Relaxed structures from a DFT study of self-trapped holes (a peroxide at charge +2) in amorphous InGaZnO4 of low density (4.75 g/cm³)

They can include metastable forms and reference structures, such as a clean host or a free molecule. Learned potentials proposed many of the starting structures, and made any amorphous part.

A periodic cell (24 Ga, 24 In, 96 O and 24 Zn atoms, charge +2), relaxed in r2SCAN:
168
Lattice="13.7735 0 0 0 13.7735 0 0 0 13.7735" pbc="T T T"
O 8.659 8.46 0.014
O 1.002 12.233 0.011
O 3.497 9.723 0.073
Zn 12.903 11.998 0.12
Ga 13.111 1.564 0.317
O 2.523 7.031 0.319
O 5.72 7.8 0.387
O 8.462 2.233 0.451
O 5.405 2.817 0.584
O 9.814 5.364 0.637
Ga 1.961 10.729 0.584
O 11.916 13.699 0.631
Ga 2.558 5.203 0.684
In 10.599 8.958 0.662
Zn 4.677 1.054 0.826
Ga 7.49 7.222 0.849
Zn 6.945 12.745 0.809
O 6.771 10.897 0.911
O 2.936 0.349 1.001
O 12.302 4.86 1.372
O 7.198 5.43 1.496
O 8.831 13.506 1.518
In 4.052 7.689 1.592
Zn 5.577 4.207 1.943
O 4.025 5.371 1.899
O 13.479 2.162 1.97
O 6.035 0.295 2.09
Ga 10.855 5.811 2.094
O 11.796 13.241 2.058
O 1.482 4.674 2.158
O 2.415 11.384 2.242
In 7.827 1.444 2.344
O 10.986 7.598 2.27
O 10.386 10.233 2.342
Ga 13.574 4.009 2.373
O 7.613 8.112 2.597
Zn 7.007 10.001 2.587
In 9.745 12.084 2.783
O 4.993 9.57 2.87
In 2.412 13.577 2.907
Zn 12.885 0.715 3.145
O 7.046 3.212 3.091
Zn 8.093 4.883 3.2
Ga 3.806 10.912 3.312
O 3.196 7.514 3.448
O 9.988 5.032 3.548
Zn 10.121 8.72 3.5
O 3.727 1.429 3.638
In 2.665 5.506 3.688
Ga 5.255 0.379 3.783
O 8.011 11.09 3.902
O 0.665 13.659 3.887
O 4.174 12.63 3.955
O 12.992 4.17 4.088
O 9.551 2.163 4.3
Ga 7.574 7.58 4.374
O 6.923 0.652 4.534
O 6.994 5.891 4.497
In 11.075 3.652 4.648
O 3.995 4.154 4.628
In 4.431 8.576 4.735
O 9.782 13.001 4.673
O 12.191 1.234 4.871
Zn 7.718 2.51 4.916
O 9.136 8.342 5.015
O 3.352 10.306 5.033
Zn 7.806 12.795 4.986
Ga 3.261 2.52 5.095
Ga 10.455 0.791 5.256
O 1.476 5.715 5.396
O 1.459 2.53 5.484
O 6.496 8.711 5.548
In 5.56 4.967 5.727
In 0.384 0.718 5.817
In 8.248 10.036 5.879
In 0.232 4.182 6.016
O 4.443 6.999 6.044
Zn 3.243 11.926 5.973
O 6.782 3.379 6.195
O 4.131 1.637 6.449
O 11.935 3.782 6.544
O 1.966 13.3 6.471
O 7.437 11.844 6.617
Zn 2.723 6.367 6.665
O 10.253 1.368 7.02
Zn 5.828 2.114 7.222
In 5.883 7.735 7.439
O 4.372 12.704 7.385
Ga 3.22 0.415 7.499
O 13.315 1.406 7.64
O 6.906 0.599 7.739
Ga 11.716 2.338 7.693
O 3.512 4.779 7.656
O 6.042 5.567 7.654
O 9.329 9.861 7.661
Ga 6.152 12.704 7.73
Zn 8.746 0.832 8.061
O 0.648 4.146 8.199
O 2.153 7.059 8.403
O 7.698 7.477 8.365
O 4.946 8.935 8.819
Zn 0.875 2.159 8.853
Ga 2.117 5.12 8.906
Ga 7.395 5.741 8.911
In 8.677 11.366 8.869
O 2.515 1.195 8.976
O 5.659 2.95 8.971
Ga 4.83 4.597 9.027
Zn 9.11 8.5 9.082
O 6.644 11.761 9.195
O 9.547 13.142 9.193
O 12.585 6.645 9.256
O 11.435 2.978 9.435
O 8.862 4.944 9.486
Zn 3.411 8.139 9.597
In 0.534 7.738 9.715
O 8.408 1.734 9.931
In 13.057 4.66 9.865
Ga 6.511 1.911 10.176
Zn 9.608 3.329 10.171
O 3.317 4.348 10.176
O 5.97 5.652 10.15
In 6.121 10.026 10.177
O 5.388 0.444 10.446
O 8.313 9.917 10.364
O 1.167 5.762 10.52
Zn 3.483 1.114 10.587
O 0.145 2.742 10.649
O 1.967 9.004 10.556
Ga 9.357 0.26 10.755
O 9.59 7.531 10.765
O 12.966 8.871 10.94
Zn 12.252 1.874 11.008
In 11.612 7.25 11.088
Zn 8.893 5.758 11.28
O 3.633 7.1 11.365
O 10.978 0.62 11.534
O 12.05 5.258 11.577
Ga 2.774 5.39 11.618
O 6.323 8.615 11.732
O 6.452 2.811 11.835
O 5.336 11.188 11.76
Ga 5.001 12.972 11.794
O 3.147 13.251 11.838
Zn 8.373 8.678 11.904
In 5.624 6.594 12.008
Zn 1.497 2.799 12.103
O 9.51 3.991 12.053
O 3.375 2.217 12.165
O 8.507 0.05 12.362
In 2.382 8.424 12.51
Ga 4.806 3.258 12.647
O 7.545 6.088 12.703
Ga 12.97 9.274 12.725
O 4.371 5.025 12.772
Zn 7.128 1.347 12.907
O 0.681 1.165 12.96
O 1.754 4.519 12.963
O 11.81 7.861 13.146
Ga 2.054 13.692 13.22
O 11.692 2.398 13.322
In 11.31 4.47 13.263
O 5.806 13.724 13.293
In 5.605 9.853 13.365
In 10.058 0.896 13.528
O 11.859 10.551 13.487
O 0.839 9.457 13.558
In 8.134 4.284 13.684

A periodic cell (24 Ga, 24 In, 96 O and 24 Zn atoms, charge +2), relaxed in HSE06:
168
Lattice="13.7735 0 0 0 13.7735 0 0 0 13.7735" pbc="T T T"
O 8.665 8.441 0.024
O 3.478 9.733 0.04
Zn 12.878 12.005 0.077
O 2.509 7.039 0.327
Ga 13.074 1.554 0.374
O 8.414 2.267 0.399
O 5.708 7.822 0.409
O 5.4 2.796 0.55
Ga 1.94 10.713 0.578
Ga 2.478 5.223 0.725
O 9.839 5.357 0.654
In 10.591 8.988 0.663
O 11.914 13.67 0.689
Zn 4.641 1.033 0.752
Zn 6.94 12.727 0.757
Ga 7.466 7.279 0.893
O 6.74 10.885 0.884
O 2.9 0.338 0.987
O 12.316 4.892 1.398
O 7.198 5.466 1.46
O 8.796 13.543 1.513
In 4.051 7.646 1.589
Zn 5.572 4.233 1.848
O 3.989 5.356 1.884
O 5.961 0.263 2.046
O 13.502 2.164 2.008
Ga 10.877 5.863 2.092
O 11.74 13.317 2.098
In 7.684 1.458 2.224
O 1.442 4.706 2.203
O 2.39 11.371 2.231
O 10.994 7.65 2.27
O 10.394 10.297 2.321
Ga 13.543 4.005 2.418
O 7.589 8.145 2.618
Zn 6.978 10.04 2.592
In 9.746 12.14 2.788
O 4.973 9.596 2.898
In 2.413 13.579 2.896
O 7.087 3.237 3.037
Zn 12.916 0.713 3.199
Zn 8.1 4.925 3.166
Ga 3.763 10.913 3.325
O 3.234 7.49 3.449
Zn 10.174 8.799 3.514
O 3.712 1.434 3.64
O 9.988 5.139 3.563
In 2.656 5.508 3.713
Ga 5.224 0.372 3.758
O 8.027 11.12 3.882
O 4.145 12.63 3.941
O 0.709 13.651 3.911
O 12.971 4.162 4.133
O 9.645 2.275 4.439
Ga 7.598 7.616 4.39
O 6.907 0.676 4.452
O 7.019 5.924 4.488
O 9.76 13.087 4.647
In 11.037 3.815 4.732
O 3.972 4.162 4.655
In 4.438 8.589 4.734
Zn 7.753 2.509 4.848
Zn 7.801 12.832 4.948
O 12.257 1.112 4.956
O 9.146 8.413 5.005
O 3.328 10.293 5.044
Ga 3.258 2.512 5.109
Ga 10.495 0.83 5.295
O 1.47 5.707 5.412
O 1.462 2.509 5.527
O 6.503 8.721 5.559
In 5.585 4.969 5.675
In 0.4 0.678 5.859
In 8.23 10.079 5.881
In 0.248 4.164 6.04
O 4.443 7.023 6.04
Zn 3.218 11.88 6.033
O 6.76 3.355 6.11
O 4.133 1.611 6.444
O 1.956 13.262 6.532
O 11.955 3.795 6.585
O 7.388 11.87 6.55
Zn 2.725 6.38 6.674
O 10.289 1.33 7.08
Zn 5.853 2.1 7.179
In 5.889 7.719 7.432
O 4.386 12.688 7.401
Ga 3.236 0.396 7.509
O 6.046 5.551 7.595
O 13.335 1.405 7.675
Ga 11.739 2.331 7.706
O 3.501 4.805 7.673
O 9.307 9.885 7.659
Ga 6.169 12.69 7.732
O 6.917 0.592 7.79
Zn 8.774 0.79 8.101
O 0.659 4.156 8.223
O 7.724 7.435 8.299
O 2.134 7.071 8.411
Ga 7.401 5.704 8.842
O 4.971 8.899 8.833
Zn 0.911 2.177 8.85
O 5.681 2.949 8.928
Ga 2.122 5.136 8.926
In 8.721 11.334 8.942
O 2.534 1.191 8.972
Ga 4.83 4.582 9.004
Zn 9.109 8.468 9.051
O 6.685 11.704 9.16
O 12.593 6.617 9.293
O 9.577 13.104 9.253
O 11.454 2.97 9.447
O 8.845 4.894 9.441
Zn 3.4 8.146 9.598
In 0.528 7.726 9.727
In 13.086 4.653 9.904
O 8.422 1.698 9.956
Ga 6.503 1.863 10.112
O 5.97 5.676 10.076
Zn 9.614 3.308 10.17
O 3.333 4.355 10.177
In 6.131 10.006 10.178
O 5.372 0.406 10.412
O 8.312 9.866 10.367
O 1.189 5.765 10.54
Zn 3.477 1.094 10.593
O 1.953 8.99 10.567
O 0.168 2.734 10.66
O 9.613 7.503 10.74
Ga 9.403 0.256 10.793
Zn 12.297 1.813 10.913
O 12.957 8.844 10.945
In 11.619 7.222 11.113
Zn 8.893 5.732 11.218
O 3.641 7.109 11.382
O 11.01 0.657 11.577
O 12.106 5.248 11.631
Ga 2.813 5.388 11.629
O 6.318 8.607 11.743
O 5.326 11.172 11.735
O 6.422 2.765 11.763
Ga 4.98 12.951 11.77
O 3.131 13.246 11.848
In 5.646 6.579 11.946
Zn 8.375 8.611 11.904
O 9.541 4.009 12.044
Zn 1.494 2.788 12.142
O 3.372 2.209 12.164
O 8.551 0.036 12.39
In 2.376 8.421 12.51
Ga 4.816 3.247 12.607
O 7.55 6.07 12.633
O 4.433 5.019 12.718
Ga 12.959 9.261 12.722
Zn 7.138 1.341 12.839
O 0.636 1.165 12.998
O 1.795 4.516 12.973
O 11.784 7.872 13.151
Ga 2.011 13.676 13.215
O 5.813 13.717 13.245
In 11.322 4.456 13.288
In 5.573 9.846 13.351
O 11.6 2.397 13.526
O 11.845 10.547 13.453
In 10.043 0.913 13.58
O 0.824 9.434 13.558
In 8.172 4.331 13.665
O 0.984 12.202 13.747

A periodic cell (24 Ga, 24 In, 96 O and 24 Zn atoms, charge +1, net moment 1 μB), relaxed in r2SCAN:
168
Lattice="13.7735 0 0 0 13.7735 0 0 0 13.7735" pbc="T T T"
O 8.676 8.445 0.034
O 3.493 9.742 0.123
O 0.925 12.252 0.119
Ga 13.141 1.552 0.224
O 2.552 7.028 0.334
O 11.932 0.125 0.407
O 5.735 7.784 0.405
O 8.581 2.205 0.453
O 5.423 2.816 0.587
O 9.865 5.372 0.619
Ga 1.917 10.755 0.622
Zn 12.713 12.112 0.551
Ga 2.617 5.191 0.669
In 10.619 8.941 0.714
Zn 4.725 1.044 0.847
Ga 7.511 7.198 0.858
Zn 6.983 12.734 0.932
O 2.994 0.299 1.01
O 6.746 10.885 0.967
O 12.361 4.861 1.344
O 7.249 5.397 1.503
In 4.063 7.705 1.613
O 8.777 13.399 1.676
O 13.414 2.122 1.931
Zn 5.612 4.191 1.95
O 4.065 5.373 1.908
O 6.077 0.35 2.147
O 1.534 4.617 2.132
Ga 10.899 5.755 2.102
Ga 13.616 3.95 2.329
O 11.021 7.539 2.304
O 2.393 11.368 2.294
In 7.957 1.431 2.368
O 10.257 10.128 2.412
O 11.88 12.748 2.388
O 7.611 8.073 2.622
Zn 7.046 9.972 2.616
O 4.995 9.555 2.891
In 9.804 12.032 2.89
In 2.406 13.572 2.905
Zn 12.799 0.58 3.023
O 7.059 3.169 3.089
Zn 8.115 4.834 3.223
Ga 3.812 10.905 3.324
O 10.023 4.91 3.511
O 3.196 7.507 3.462
Zn 10.105 8.598 3.545
O 3.712 1.422 3.663
In 2.676 5.494 3.671
Ga 5.252 0.385 3.807
O 0.642 13.711 3.852
O 13.022 4.175 4.034
O 7.984 11.043 3.987
O 4.169 12.627 3.959
O 9.472 2.059 4.233
Ga 7.555 7.54 4.399
O 6.993 5.844 4.503
In 11.136 3.496 4.554
O 4.001 4.157 4.633
O 6.84 0.602 4.693
O 12.112 1.286 4.755
In 4.426 8.576 4.752
O 9.754 12.919 4.817
Zn 7.647 2.451 4.922
Zn 7.764 12.752 5.035
Ga 3.253 2.531 5.1
O 9.12 8.263 5.068
O 3.36 10.312 5.055
Ga 10.415 0.751 5.257
O 1.482 5.755 5.371
O 1.449 2.583 5.462
O 6.491 8.686 5.565
In 0.361 0.784 5.748
In 5.553 4.958 5.755
In 8.252 10 5.898
Zn 3.233 11.963 5.947
In 0.217 4.237 5.977
O 4.449 6.997 6.057
O 6.774 3.365 6.221
O 1.941 13.345 6.422
O 4.089 1.681 6.491
O 11.929 3.799 6.468
Zn 2.714 6.394 6.657
O 7.407 11.801 6.695
O 10.242 1.422 6.995
Zn 5.8 2.113 7.251
O 4.335 12.723 7.391
Ga 3.175 0.43 7.5
In 5.877 7.737 7.461
O 13.314 1.465 7.579
Ga 11.711 2.402 7.664
O 3.516 4.81 7.653
O 6.054 5.569 7.675
O 9.338 9.859 7.672
O 6.87 0.601 7.784
Ga 6.11 12.709 7.762
Zn 8.72 0.868 8.015
O 0.644 4.227 8.159
O 2.172 7.114 8.398
O 7.686 7.495 8.401
Zn 0.873 2.213 8.82
O 4.957 8.953 8.837
In 8.615 11.381 8.829
Ga 2.113 5.181 8.898
Ga 7.394 5.757 8.947
O 2.478 1.181 8.994
O 5.626 2.952 9.005
Ga 4.823 4.611 9.037
Zn 9.103 8.523 9.102
O 9.506 13.152 9.123
O 12.612 6.776 9.232
O 6.595 11.789 9.247
O 11.464 3.103 9.377
O 8.87 4.97 9.504
Zn 3.433 8.152 9.624
In 0.558 7.829 9.736
In 13.061 4.76 9.817
O 8.4 1.775 9.883
Ga 6.513 1.916 10.194
Zn 9.633 3.345 10.162
O 3.298 4.397 10.165
O 5.96 5.662 10.171
In 6.117 10.038 10.215
O 8.305 9.945 10.371
O 5.401 0.444 10.492
O 1.17 5.838 10.514
Zn 3.478 1.077 10.596
O 0.209 2.847 10.595
O 2.011 9.051 10.584
Ga 9.351 0.29 10.675
O 9.595 7.567 10.78
Zn 12.302 2.036 11
O 12.995 8.983 10.978
In 11.632 7.371 11.074
O 10.972 0.779 11.333
Zn 8.944 5.777 11.299
O 3.649 7.123 11.391
O 12.015 5.363 11.498
Ga 2.776 5.422 11.618
O 6.333 8.622 11.763
O 5.335 11.189 11.804
O 6.516 2.797 11.866
Zn 8.38 8.704 11.928
Ga 5.025 12.979 11.853
O 3.169 13.245 11.889
O 9.554 3.997 12.048
In 5.641 6.599 12.04
O 3.435 2.254 12.114
Zn 1.556 2.821 12.067
O 8.601 0.079 12.332
In 2.397 8.447 12.544
Ga 4.856 3.26 12.647
O 7.569 6.074 12.714
O 4.384 5.026 12.78
Ga 12.973 9.368 12.779
O 0.798 1.216 12.944
Zn 7.203 1.313 12.932
O 1.767 4.545 12.951
O 11.896 2.546 13.069
O 11.827 7.906 13.142
In 11.389 4.562 13.22
Ga 2.032 13.644 13.261
O 5.879 13.704 13.341
In 10.218 1.008 13.35
In 5.599 9.856 13.405
O 0.856 9.448 13.591
In 8.196 4.264 13.685
O 11.891 10.559 13.668

A periodic cell (24 Ga, 24 In, 96 O and 24 Zn atoms, charge +1, net moment 1 μB), relaxed in HSE06:
168
Lattice="13.7735 0 0 0 13.7735 0 0 0 13.7735" pbc="T T T"
O 8.687 8.439 0.037
O 3.475 9.763 0.086
O 0.916 12.238 0.09
Ga 13.127 1.555 0.245
O 2.54 7.044 0.35
O 11.912 0.146 0.434
O 8.58 2.213 0.422
O 5.724 7.794 0.414
Zn 12.696 12.134 0.506
O 5.424 2.802 0.559
O 9.885 5.358 0.629
Ga 1.901 10.748 0.613
Ga 2.532 5.22 0.715
In 10.616 8.969 0.718
Zn 4.696 1.032 0.791
Ga 7.497 7.227 0.863
Zn 6.959 12.707 0.905
O 2.967 0.294 1.005
O 6.713 10.862 0.954
O 12.362 4.878 1.362
O 7.248 5.409 1.47
In 4.073 7.655 1.617
O 8.721 13.39 1.712
O 13.404 2.135 1.944
Zn 5.607 4.212 1.87
O 4.026 5.353 1.896
O 6.01 0.327 2.11
Ga 10.908 5.788 2.103
O 1.485 4.653 2.178
In 7.851 1.415 2.281
O 11.033 7.57 2.295
O 2.373 11.359 2.283
Ga 13.578 3.95 2.371
O 10.287 10.165 2.417
O 11.875 12.759 2.407
O 7.582 8.079 2.622
Zn 7.013 9.981 2.623
O 4.968 9.563 2.912
In 9.782 12.049 2.91
In 2.413 13.57 2.899
O 7.106 3.165 3.048
Zn 12.83 0.595 3.067
Zn 8.118 4.852 3.196
Ga 3.772 10.898 3.333
O 10.02 4.99 3.528
O 3.229 7.478 3.465
Zn 10.166 8.641 3.564
O 3.705 1.417 3.681
In 2.66 5.492 3.7
Ga 5.233 0.371 3.79
O 0.68 13.709 3.866
O 7.991 11.044 3.985
O 4.147 12.619 3.951
O 12.991 4.161 4.077
O 9.561 2.145 4.358
Ga 7.567 7.55 4.394
O 7 5.856 4.487
O 6.851 0.603 4.613
In 11.09 3.605 4.631
O 3.974 4.162 4.66
O 12.179 1.205 4.83
In 4.423 8.581 4.754
O 9.749 12.973 4.807
Zn 7.68 2.44 4.884
O 9.125 8.289 5.049
Zn 7.774 12.768 5.038
Ga 3.246 2.522 5.117
O 3.332 10.295 5.061
Ga 10.464 0.772 5.301
O 1.467 5.746 5.39
O 1.443 2.569 5.488
O 6.493 8.68 5.562
In 5.566 4.958 5.717
In 0.365 0.761 5.776
In 8.237 10.004 5.889
In 0.224 4.22 6.007
Zn 3.195 11.926 5.989
O 4.443 7.017 6.059
O 6.737 3.34 6.151
O 4.073 1.664 6.505
O 11.939 3.808 6.513
O 1.918 13.314 6.468
Zn 2.708 6.407 6.668
O 7.389 11.794 6.671
O 10.28 1.388 7.057
Zn 5.806 2.103 7.23
O 4.333 12.708 7.397
Ga 3.169 0.409 7.511
In 5.879 7.722 7.453
O 13.333 1.471 7.609
O 6.057 5.556 7.628
Ga 11.733 2.395 7.697
O 3.506 4.838 7.673
O 9.329 9.866 7.651
O 6.882 0.583 7.755
Ga 6.112 12.695 7.756
Zn 8.734 0.834 8.04
O 0.653 4.24 8.184
O 7.712 7.463 8.327
O 2.156 7.131 8.408
Zn 0.888 2.219 8.843
In 8.617 11.354 8.834
Ga 2.117 5.199 8.92
Ga 7.401 5.737 8.887
O 4.984 8.921 8.851
O 2.483 1.168 9.001
O 5.649 2.959 8.983
Ga 4.825 4.609 9.021
Zn 9.102 8.499 9.069
O 6.605 11.756 9.223
O 9.502 13.111 9.152
O 12.623 6.768 9.256
O 11.482 3.114 9.402
O 8.853 4.941 9.48
Zn 3.423 8.164 9.627
In 0.557 7.83 9.746
In 13.086 4.769 9.848
O 8.405 1.743 9.894
O 5.967 5.696 10.11
Ga 6.51 1.9 10.167
Zn 9.633 3.332 10.157
O 3.315 4.414 10.169
In 6.123 10.028 10.216
O 8.298 9.913 10.347
O 5.401 0.428 10.472
O 1.192 5.852 10.534
Zn 3.478 1.06 10.602
O 0.225 2.861 10.615
O 2 9.046 10.596
Ga 9.371 0.267 10.687
O 9.612 7.556 10.758
Zn 12.316 2.046 11.005
O 12.986 8.981 10.976
In 11.637 7.371 11.083
O 10.982 0.787 11.332
Zn 8.944 5.768 11.262
O 3.659 7.144 11.412
O 12.059 5.383 11.534
Ga 2.82 5.431 11.632
O 6.512 2.772 11.832
O 6.337 8.625 11.773
O 5.337 11.179 11.788
Ga 5.021 12.966 11.834
Zn 8.389 8.681 11.92
O 3.169 13.243 11.898
O 9.575 4.013 12.041
In 5.666 6.597 11.991
O 3.443 2.255 12.108
Zn 1.565 2.823 12.094
O 8.637 0.069 12.347
In 2.39 8.452 12.548
Ga 4.87 3.261 12.618
O 4.45 5.029 12.725
O 7.577 6.069 12.682
Ga 12.961 9.377 12.772
Zn 7.219 1.303 12.891
O 0.789 1.223 12.971
O 1.811 4.553 12.962
O 11.896 2.561 13.082
O 11.804 7.934 13.138
In 11.406 4.572 13.23
In 10.238 1.035 13.334
Ga 2.012 13.636 13.256
O 5.887 13.698 13.308
In 5.569 9.849 13.393
O 0.841 9.438 13.588
O 11.876 10.572 13.645
In 8.229 4.287 13.67
